Relaxed structures from a DFT study of interstitial H near the interface of amorphous Al2O3 on β-Ga2O3(-201)

They can include metastable forms and reference structures, such as a clean host or a free molecule. Learned potentials proposed many of the starting structures, and made any amorphous part.

A periodic cell (Al96Ga120HO324, charge +1), relaxed in HSE06:
541
Lattice="10.9108 10.5813 0 -10.2616 10.5813 0 0 0 25.3893" pbc="T T T"
Al 0.459 9.939 0.026
Al 0.798 20.528 0.029
Ga 3.571 6.666 0.125
Ga -4.617 8.686 0.116
Ga 5.961 8.858 0.062
Ga 3.994 17.248 0.217
Ga -0.705 2.286 0.332
Ga 1.692 4.226 0.448
Ga -2.426 10.721 0.415
Ga -0.387 12.835 0.35
Ga 2.012 14.821 0.434
Ga 8.21 10.759 0.469
O 5.533 6.812 0.655
O 3.385 4.875 0.781
O -5.143 6.949 0.775
O 3.696 15.442 0.818
O -2.977 9.074 1.022
O 7.596 9.102 1.006
O 0.99 2.667 1.078
O 0.418 5.525 1.053
O 4.756 9.941 1.11
O -5.822 9.96 1.105
O 1.312 13.252 1.072
O 0.71 16.087 1.082
O -2.185 6.137 1.17
O -0.667 11.046 1.172
O 9.945 11.067 1.183
O -6.372 12.497 1.241
O 4.206 12.492 1.236
O -4.04 14.595 1.173
O 6.531 14.603 1.162
O -1.885 16.707 1.168
O 2.643 7.687 1.296
O -0.085 8.491 1.313
O -8.734 10.426 1.325
O 1.849 10.427 1.315
O -3.604 12.012 1.263
O 6.974 12.015 1.26
O 2.931 18.276 1.296
O 0.22 19.077 1.319
O -1.771 3.394 1.415
O -1.433 13.963 1.437
Ga -4.14 5.897 2.019
Ga -5.918 14.344 2.064
Ga 4.661 14.358 2.09
Ga 1.042 7.186 2.249
Ga -1.896 8.025 2.182
Ga -7.364 9.279 2.164
Ga 3.203 9.286 2.187
Ga -8.184 12.185 2.238
Ga 2.395 12.188 2.231
Ga -3.718 16.377 2.176
Ga -1.569 18.62 2.174
Ga 1.366 17.783 2.268
Ga -5.192 11.376 2.423
Ga 5.394 11.387 2.415
Ga -1.216 4.952 2.488
Ga -2.974 13.447 2.485
Ga 7.593 13.491 2.482
Ga -0.835 15.516 2.479
Ga 0.259 10.108 2.625
Ga 0.59 20.697 2.639
O 2.762 3.235 3.131
O 4.931 5.326 3.102
O -3.471 7.369 3.142
O 7.107 7.382 3.126
O 5.257 15.904 3.118
O 3.087 13.796 3.152
O -0.686 6.717 3.261
O -6.943 10.976 3.301
O 3.645 10.969 3.295
O -4.746 13.111 3.336
O 5.828 13.112 3.333
O -0.373 17.296 3.263
O -2.923 4.642 3.365
O 2.083 6.03 3.419
O -6.296 8.191 3.417
O 4.311 8.171 3.385
O 1.5 8.832 3.406
O -1.326 9.449 3.443
O 9.242 9.465 3.428
O -2.579 15.219 3.38
O 2.4 16.61 3.433
O 1.803 19.415 3.421
O 0.626 1.087 3.484
O -4.123 10.255 3.506
O 6.459 10.259 3.498
O 0.952 11.656 3.477
O -0.059 3.93 3.561
O -1.922 12.335 3.61
O 8.652 12.35 3.592
O 0.277 14.498 3.584
Ga 3.781 6.503 3.966
Ga -4.598 8.538 4.019
Ga 5.985 8.551 4.024
Ga 4.108 17.085 3.965
Ga 1.66 4.362 4.07
Ga 1.997 14.938 4.084
Ga -0.579 2.272 4.152
Ga -2.463 10.673 4.167
Ga 8.115 10.694 4.162
Ga -0.241 12.836 4.167
Ga -0.822 6.879 5.14
Ga -0.495 17.459 5.143
Ga -3.019 4.766 5.219
Ga -7.058 11.098 5.165
Ga 3.528 11.102 5.162
Ga -4.873 13.223 5.2
Ga 5.711 13.228 5.199
Ga 1.391 8.953 5.255
Ga -2.679 15.334 5.252
Ga 1.714 19.532 5.266
O -1.31 5.201 5.718
O 0.865 7.272 5.728
O -7.507 9.426 5.744
O 3.086 9.421 5.728
O -5.354 11.533 5.71
O 5.232 11.535 5.706
O -3.173 13.647 5.747
O 7.409 13.657 5.744
O -0.974 15.779 5.727
O 1.187 17.852 5.738
O 1.508 4.484 5.931
O 3.682 6.602 5.861
O -4.712 8.703 5.898
O 5.873 8.703 5.896
O -6.023 14.418 5.946
O 1.835 15.063 5.943
O -3.838 16.537 5.95
O 4.002 17.183 5.867
O -0.707 2.388 5.998
O -4.166 5.957 5.959
O -1.965 8.05 5.956
O 0.219 10.161 5.99
O -2.564 10.831 6.002
O 8.018 10.836 5.998
O -8.188 12.293 5.971
O 2.397 12.291 5.973
O -0.377 12.964 6.008
O 4.56 14.418 5.951
O -1.644 18.632 5.952
O 0.539 20.744 5.989
Ga -6.479 8.35 6.948
Ga 4.106 8.352 6.946
Ga 0.51 1.136 6.991
Ga 2.688 3.251 6.978
Ga -0.292 4.142 6.992
Ga 4.861 5.38 6.951
Ga 1.905 6.231 6.96
Ga -3.525 7.488 6.966
Ga 7.062 7.489 6.966
Ga -1.345 9.584 6.997
Ga 9.239 9.588 6.994
Ga -4.323 10.48 6.981
Ga 6.263 10.487 6.981
Ga 0.838 11.712 6.998
Ga -2.146 12.601 7.028
Ga 8.437 12.61 7.021
Ga 3.015 13.831 6.985
Ga 0.042 14.719 7.003
Ga 5.185 15.963 6.953
Ga 2.233 16.812 6.967
O 2.528 7.786 7.941
O 2.852 18.368 7.947
O 0.923 2.905 7.995
O -1.855 3.579 8.005
O 3.112 5.027 7.987
O 0.35 5.665 7.992
O -5.304 7.127 7.98
O 5.283 7.126 7.975
O -3.122 9.228 7.995
O 7.462 9.23 7.992
O -5.87 9.897 7.97
O 4.716 9.897 7.966
O -0.938 11.356 8.012
O 9.644 11.361 8.007
O -3.714 12.028 7.999
O 6.872 12.032 7.998
O 1.251 13.481 8.003
O -1.531 14.159 8.004
O 3.438 15.607 7.994
O 0.678 16.245 8.001
O -2.491 6.421 8.217
O -0.304 8.517 8.22
O -8.711 10.643 8.216
O 1.88 10.638 8.217
O -6.529 12.769 8.207
O 4.059 12.767 8.21
O -4.357 14.897 8.209
O 6.226 14.898 8.214
O -2.166 17 8.213
O 0.018 19.1 8.219
Ga -3.005 4.763 8.81
Ga -0.802 6.847 8.799
Ga 1.39 8.958 8.779
Ga -7.017 11.088 8.766
Ga 3.572 11.086 8.77
Ga -4.852 13.227 8.795
Ga 5.735 13.229 8.798
Ga -2.679 15.343 8.812
Ga -0.477 17.43 8.799
Ga 1.712 19.543 8.778
Ga 5.181 7.248 9.849
Ga 0.798 3.04 9.859
Ga 2.99 5.147 9.862
Ga -5.406 7.249 9.851
Ga -3.23 9.358 9.862
Ga 7.357 9.358 9.861
Ga -1.056 11.485 9.873
Ga 9.529 11.487 9.867
Ga 1.124 13.62 9.866
Ga 3.315 15.729 9.867
O 0.317 1.352 10.4
O 2.501 3.464 10.397
O 4.684 5.58 10.425
O -3.715 7.678 10.42
O 6.872 7.678 10.416
O -1.538 9.8 10.412
O 9.048 9.802 10.409
O 0.643 11.931 10.403
O 2.827 14.045 10.402
O 5.008 16.162 10.431
O -0.361 4.232 10.634
O -6.571 8.433 10.623
O 4.016 8.432 10.621
O 1.267 9.084 10.634
O -4.39 10.565 10.617
O 6.196 10.565 10.615
O -7.131 11.213 10.624
O 3.456 11.212 10.626
O -2.214 12.687 10.638
O 8.371 12.687 10.637
O -0.037 14.813 10.637
O 1.59 19.666 10.634
O -3.105 4.888 10.674
O 1.838 6.333 10.668
O -0.908 6.984 10.662
O -4.958 13.348 10.655
O 5.628 13.347 10.657
O -2.78 15.469 10.674
O 2.162 16.914 10.671
O -0.585 17.566 10.661
Ga -5.939 9.981 11.626
Ga 4.648 9.98 11.627
Ga -8.903 10.859 11.629
Ga 1.684 10.857 11.632
Ga -3.775 12.105 11.648
Ga 6.812 12.105 11.648
Ga -1.914 3.653 11.659
Ga 0.265 5.761 11.687
Ga -2.691 6.628 11.716
Ga 2.462 7.869 11.665
Ga -0.496 8.732 11.669
Ga -6.724 12.99 11.665
Ga 3.864 12.99 11.668
Ga -1.589 14.234 11.661
Ga -4.558 15.108 11.713
Ga 6.029 15.109 11.715
Ga 0.589 16.343 11.688
Ga -2.366 17.21 11.715
Ga 2.787 18.451 11.664
Ga -0.172 19.315 11.668
O 0.119 10.29 12.62
O -8.276 12.393 12.629
O 2.31 12.393 12.631
O 0.443 20.873 12.619
O -4.262 6.07 12.7
O -2.06 8.178 12.658
O -7.708 9.61 12.667
O 2.879 9.609 12.667
O -5.527 11.754 12.715
O 5.06 11.753 12.716
O -3.329 13.879 12.737
O 7.257 13.879 12.737
O -6.135 14.543 12.656
O 4.452 14.543 12.658
O -3.939 16.652 12.697
O -1.737 18.761 12.656
O -0.87 2.579 12.835
O -1.463 5.416 12.773
O 0.687 7.537 12.786
O -4.901 8.913 12.836
O 5.685 8.912 12.836
O -2.738 11.028 12.84
O 7.848 11.028 12.84
O -0.545 13.16 12.836
O -1.14 15.998 12.774
O 1.009 18.119 12.786
O 1.301 4.677 12.855
O 1.625 15.259 12.856
O 3.467 6.843 12.952
O 3.791 17.426 12.953
Ga 0.823 3 13.391
Ga -3.219 9.353 13.416
Ga 7.368 9.354 13.416
Ga -1.042 11.483 13.351
Ga 9.544 11.483 13.351
Ga 1.148 13.582 13.392
Ga 2.968 5.149 13.457
Ga -5.423 7.273 13.464
Ga 5.163 7.273 13.465
Ga 3.292 15.732 13.457
Al -7.793 9.731 14.436
Al 2.794 9.733 14.436
Al -5.593 11.79 14.52
Al 4.995 11.79 14.52
Al -3.373 13.959 14.535
Al 7.213 13.959 14.535
Al -1.443 5.493 14.597
Al 0.56 7.645 14.6
Al -1.119 16.073 14.598
Al 0.883 18.226 14.6
O -6.137 10.152 14.94
O 4.45 10.152 14.941
O -3.965 12.339 15
O 6.622 12.339 14.999
O -2.04 3.873 15.074
O 0.191 5.977 15.116
O -8.965 10.821 15.148
O 1.621 10.824 15.145
O -1.717 14.454 15.076
O 0.515 16.559 15.116
O 0.738 2.902 15.217
O 2.162 8.239 15.157
O -1.177 11.563 15.187
O 9.41 11.561 15.187
O 1.062 13.487 15.218
O -4.592 15.107 15.211
O 5.993 15.107 15.21
O 2.484 18.819 15.158
O 2.879 5.039 15.264
O -2.569 6.674 15.315
O -5.242 7.374 15.309
O 5.346 7.373 15.31
O -3.32 9.491 15.256
O 7.267 9.491 15.257
O 3.204 15.623 15.264
O -2.243 17.255 15.318
O -0.601 8.758 15.4
O -6.734 12.886 15.364
O 3.852 12.887 15.361
O -0.277 19.338 15.402
Al -4.149 6.067 15.912
Al -3.823 16.647 15.914
Al -8.406 12.288 16.007
Al 2.18 12.291 16.005
Al -2.953 11.255 16.112
Al 7.634 11.256 16.112
Al -6.201 14.477 16.104
Al 4.384 14.478 16.102
Al -0.941 2.729 16.207
Al -5.022 9.054 16.164
Al 5.567 9.054 16.163
Al -0.09 10.357 16.172
Al 10.498 10.356 16.174
Al -0.617 13.311 16.21
Al 1.366 5.163 16.446
Al -2.131 8.298 16.423
Al 8.458 8.297 16.426
Al 1.688 15.744 16.447
Al 2.336 8.318 16.959
Al 2.658 18.898 16.959
O 0.107 1.371 17.123
O -4.621 10.707 17.061
O 5.967 10.708 17.059
O 0.431 11.953 17.121
O -2.29 12.838 17.067
O 8.297 12.839 17.065
O -0.096 4.171 17.178
O -1.869 10.208 17.236
O 8.716 10.209 17.24
O 0.224 14.755 17.181
O 1.502 6.792 17.345
O -3.837 8.084 17.338
O 6.751 8.085 17.34
O -6.642 9.047 17.255
O 3.948 9.047 17.256
O 1.826 17.372 17.349
O 2.66 4.193 17.436
O -3.664 5.252 17.389
O 2.979 14.77 17.431
O -3.34 15.836 17.394
O 1.034 9.458 17.453
O -7.661 11.612 17.548
O 2.925 11.613 17.543
O 1.357 20.037 17.457
O -1.284 7.197 17.702
O -5.168 14.105 17.671
O 5.415 14.106 17.671
O -0.959 17.78 17.71
Al -6.172 10.718 17.912
Al 4.415 10.721 17.905
Al -3.29 13.989 18.08
Al 7.296 13.991 18.078
Al -9.187 11.007 18.282
Al 1.4 11.008 18.278
Al -2.39 5.953 18.355
Al -2.064 16.534 18.359
Al 3.814 4.123 18.729
Al 0.317 7.426 18.677
Al 4.134 14.712 18.725
Al 0.645 18.007 18.69
Al -2.479 11.125 18.812
Al 8.106 11.125 18.814
Al -0.377 4.11 18.905
Al -0.053 14.693 18.909
O -2.127 4.265 18.969
O -1.804 14.846 18.974
Al -3.965 8.277 19.107
Al 6.626 8.278 19.107
O -3.644 12.506 19.169
O 6.941 12.505 19.164
O 0.109 5.75 19.546
O 2.105 7.917 19.625
O 0.428 16.331 19.558
O 2.415 18.494 19.633
O 4.17 5.566 19.677
O -3.116 6.81 19.718
O -5.67 8.349 19.711
O 4.923 8.345 19.715
O -3.049 9.638 19.704
O 7.534 9.639 19.712
O -5.903 11.03 19.665
O 4.682 11.031 19.658
O 4.486 16.156 19.666
O -2.791 17.391 19.725
O 0.443 2.878 19.859
O -0.29 8.589 19.913
O -1.138 11.269 19.897
O 9.442 11.27 19.904
O 0.769 13.462 19.86
O 0.026 19.164 19.933
O -9.119 10.762 19.954
O 1.477 10.763 19.95
O -6.782 13.529 20.005
O 3.8 13.533 19.999
Al 3.605 7.183 20.109
Al 3.923 17.77 20.114
Al -5.052 12.649 20.28
Al 5.526 12.665 20.264
Al 1.923 3.065 20.807
Al 1.221 9.112 20.828
Al -6.185 9.718 20.792
Al 4.398 9.721 20.781
Al 2.248 13.655 20.811
Al 1.543 19.693 20.843
Al -0.079 1.279 20.9
Al -1.537 9.607 20.855
Al 9.047 9.611 20.864
Al 0.249 11.861 20.896
O -4.464 14.304 20.99
O 6.125 14.316 20.967
Al 5.019 5.301 21.346
Al 0.312 5.819 21.29
Al 5.34 15.894 21.334
Al 0.637 16.401 21.303
Al -2.611 6.496 21.388
Al -2.282 17.078 21.393
O 1.652 4.657 21.66
O 1.976 15.242 21.668
O -1.355 5.238 21.836
O -6.506 6.874 21.799
O 4.084 6.876 21.799
O -7.686 9.433 21.764
O 2.908 9.433 21.766
O -1.036 15.82 21.845
O -1.946 8.029 21.915
O 0.006 10.241 21.915
O 1.877 12.413 21.947
O -1.648 18.618 21.941
O 0.323 20.824 21.923
O 1.56 1.831 21.953
O 0.89 7.319 21.985
O -4.862 12.06 21.98
O 5.711 12.079 21.964
O 1.208 17.897 22.012
O -4.189 6.247 22.073
O 6.399 6.248 22.086
O -5.066 9.328 22.09
O 5.525 9.334 22.085
O -1.103 2.208 22.247
O -0.783 12.79 22.246
O -2.45 10.53 22.335
O 8.13 10.54 22.345
Al -4.112 10.649 22.75
Al 6.467 10.68 22.719
O 4.284 4.429 22.788
Al -5.115 7.65 22.819
Al 5.465 7.661 22.785
Al -4.665 13.718 22.77
Al 5.928 13.742 22.75
O 4.603 15.006 22.764
Al -1.7 3.739 22.898
Al -1.385 14.316 22.906
Al 2.628 4.749 23.154
Al -1.004 11.221 23.209
Al 9.583 11.225 23.218
Al 2.96 15.349 23.163
O -3.395 3.701 23.49
Al 3.088 9.424 23.549
O -3.082 14.286 23.51
Al -7.489 9.408 23.551
Al 1.729 1.719 23.672
Al 0.944 7.384 23.708
Al -1.976 8.306 23.657
Al 2.034 12.314 23.666
Al 1.287 17.953 23.739
Al -1.648 18.886 23.682
O 6.883 7.943 24.025
O -3.681 7.976 23.981
O 2.043 3.412 24.148
O -7.217 11.112 24.103
O 3.352 11.127 24.096
O 2.373 13.994 24.144
O 2.18 6.149 24.178
O -0.738 7.043 24.234
O -6.331 8.156 24.188
O 4.261 8.152 24.204
O 2.499 16.711 24.223
O 1.525 8.944 24.264
O -0.417 17.628 24.255
O 1.846 19.531 24.265
O 0.233 1.03 24.361
O -0.843 4.144 24.417
O -1.171 9.724 24.403
O 9.411 9.733 24.417
O 0.551 11.607 24.358
O -5 12.998 24.416
O 5.588 13.031 24.401
O -0.528 14.728 24.419
O -4.396 10.501 24.505
O 6.124 10.532 24.463
O -2.005 12.253 24.688
O 8.58 12.256 24.692
Al -5.78 11.546 25.148
Al 4.778 11.613 25.119
Al 7.141 13.47 25.144
Al -3.447 13.437 25.152
Al -0.999 5.662 25.3
H 6.078 6.52 25.295
Al -0.682 16.236 25.305
